Relaxed structures from a DFT study of the aqueous cleavage of the Si-H bond of Si(OH)-H on an edge of a ten-atom cage cut from silicon and capped with H, as on a (100) face (a cluster model of silicon) by HF2⁻; 3 further explicit waters

They can include metastable forms and fragments. Learned potentials proposed many of the starting structures.

The reactants' complex (2 F, 23 H, 4 O and 10 Si atoms, charge -1, singlet), relaxed in B3LYP-D4 in a continuum of water:
39
pbc="F F F"
O -1.543 -0.059 1.427
Si 0.106 0.187 1.41
H 0.474 0.42 2.832
Si 0.685 2.073 0.131
Si 3.002 2.43 0.273
Si 4.154 0.555 -0.541
Si 3.55 0.183 -2.778
Si 1.236 -0.181 -2.929
Si 0.124 1.722 -2.121
Si 0.696 -2.073 -1.649
Si 1.255 -1.699 0.6
Si 3.568 -1.32 0.743
F -5.434 -0.835 0.208
F -5.362 -0.326 2.436
O -3.082 -1.703 3.148
O -2.947 -0.583 -0.738
O -3.531 1.736 2.385
H -2.027 -0.275 0.573
H -0.039 3.272 0.648
H 3.392 2.684 1.689
H 3.372 3.633 -0.523
H 5.624 0.788 -0.446
H 3.931 1.363 -3.604
H 4.285 -1.001 -3.307
H 0.861 -0.417 -4.354
H -1.347 1.565 -2.273
H 0.54 2.904 -2.928
H 1.451 -3.248 -2.166
H -0.756 -2.382 -1.775
H 0.893 -2.898 1.413
H 3.96 -1.099 2.163
H 4.302 -2.518 0.248
H -5.417 -0.591 1.286
H -3.941 -1.267 2.969
H -2.453 -1.186 2.604
H -3.876 -0.716 -0.428
H -2.691 -1.418 -1.158
H -4.248 1.071 2.448
H -2.765 1.208 2.081

The products' complex (2 F, 23 H, 4 O and 10 Si atoms, charge -1, singlet), relaxed in B3LYP-D4 in a continuum of water:
39
pbc="F F F"
O -1.462 0.828 1.712
Si -1.725 0.329 0.186
H 2.207 0.89 3.323
Si -0.445 1.486 -1.417
Si 1.822 1.047 -0.999
Si 2.215 -1.266 -1.04
Si 1.676 -2.072 -3.178
Si -0.587 -1.654 -3.641
Si -0.994 0.656 -3.544
Si -1.906 -2.771 -2.052
Si -1.383 -1.995 0.099
Si 0.889 -2.373 0.551
F -3.302 0.617 -0.184
F -1.066 3.107 2.47
O -0.777 -0.569 3.962
O -0.453 2.138 4.897
O 0.968 4.294 1.332
H -1.306 1.821 1.991
H -0.719 2.95 -1.345
H 2.657 1.702 -2.045
H 2.219 1.611 0.32
H 3.656 -1.528 -0.755
H 2.531 -1.4 -4.196
H 1.941 -3.536 -3.25
H -0.921 -2.159 -5.005
H -2.429 0.927 -3.84
H -0.176 1.345 -4.58
H -3.35 -2.539 -2.334
H -1.652 -4.236 -2.136
H -2.235 -2.667 1.123
H 1.178 -3.833 0.497
H 1.217 -1.89 1.921
H 2.012 0.719 2.607
H -1.033 -0.145 3.108
H 0.073 -0.995 3.773
H -0.507 1.179 4.705
H 1.625 3.6 1.175
H -0.665 2.556 4.028
H 0.205 3.825 1.762

An intermediate (2 F, 23 H, 4 O and 10 Si atoms, charge -1, singlet), relaxed in B3LYP-D4 in a continuum of water:
39
pbc="F F F"
O 1.555 0.082 -1.85
Si 0.001 0.87 -1.087
H 0.331 2.01 -1.976
Si 0.74 0.568 1.137
Si -1.131 0.711 2.544
Si -2.734 -0.882 1.901
Si -1.784 -3.006 2.21
Si 0.112 -3.225 0.844
Si 1.671 -1.569 1.434
Si -0.524 -2.966 -1.404
Si -1.48 -0.848 -1.73
Si -3.376 -0.722 -0.354
F -1.393 1.865 -0.473
F 1.652 -0.019 -4.258
O 3.477 1.994 -1.383
O -0.44 4.356 0.25
O 2.345 4.132 -0.049
H 1.876 -0.767 -1.51
H 1.76 1.574 1.557
H -0.752 0.408 3.956
H -1.72 2.078 2.54
H -3.94 -0.764 2.775
H -1.397 -3.196 3.637
H -2.774 -4.068 1.871
H 0.718 -4.576 1.041
H 2.104 -1.774 2.845
H 2.881 -1.727 0.573
H 0.678 -3.142 -2.27
H -1.489 -4.045 -1.763
H -1.892 -0.735 -3.162
H -4.143 0.532 -0.591
H -4.306 -1.857 -0.631
H 1.608 0.015 -3.237
H 2.827 1.276 -1.585
H 3.816 2.275 -2.246
H 0.527 4.233 0.125
H -0.834 3.494 0.007
H 2.721 3.356 -0.535
H 2.71 4.059 0.846
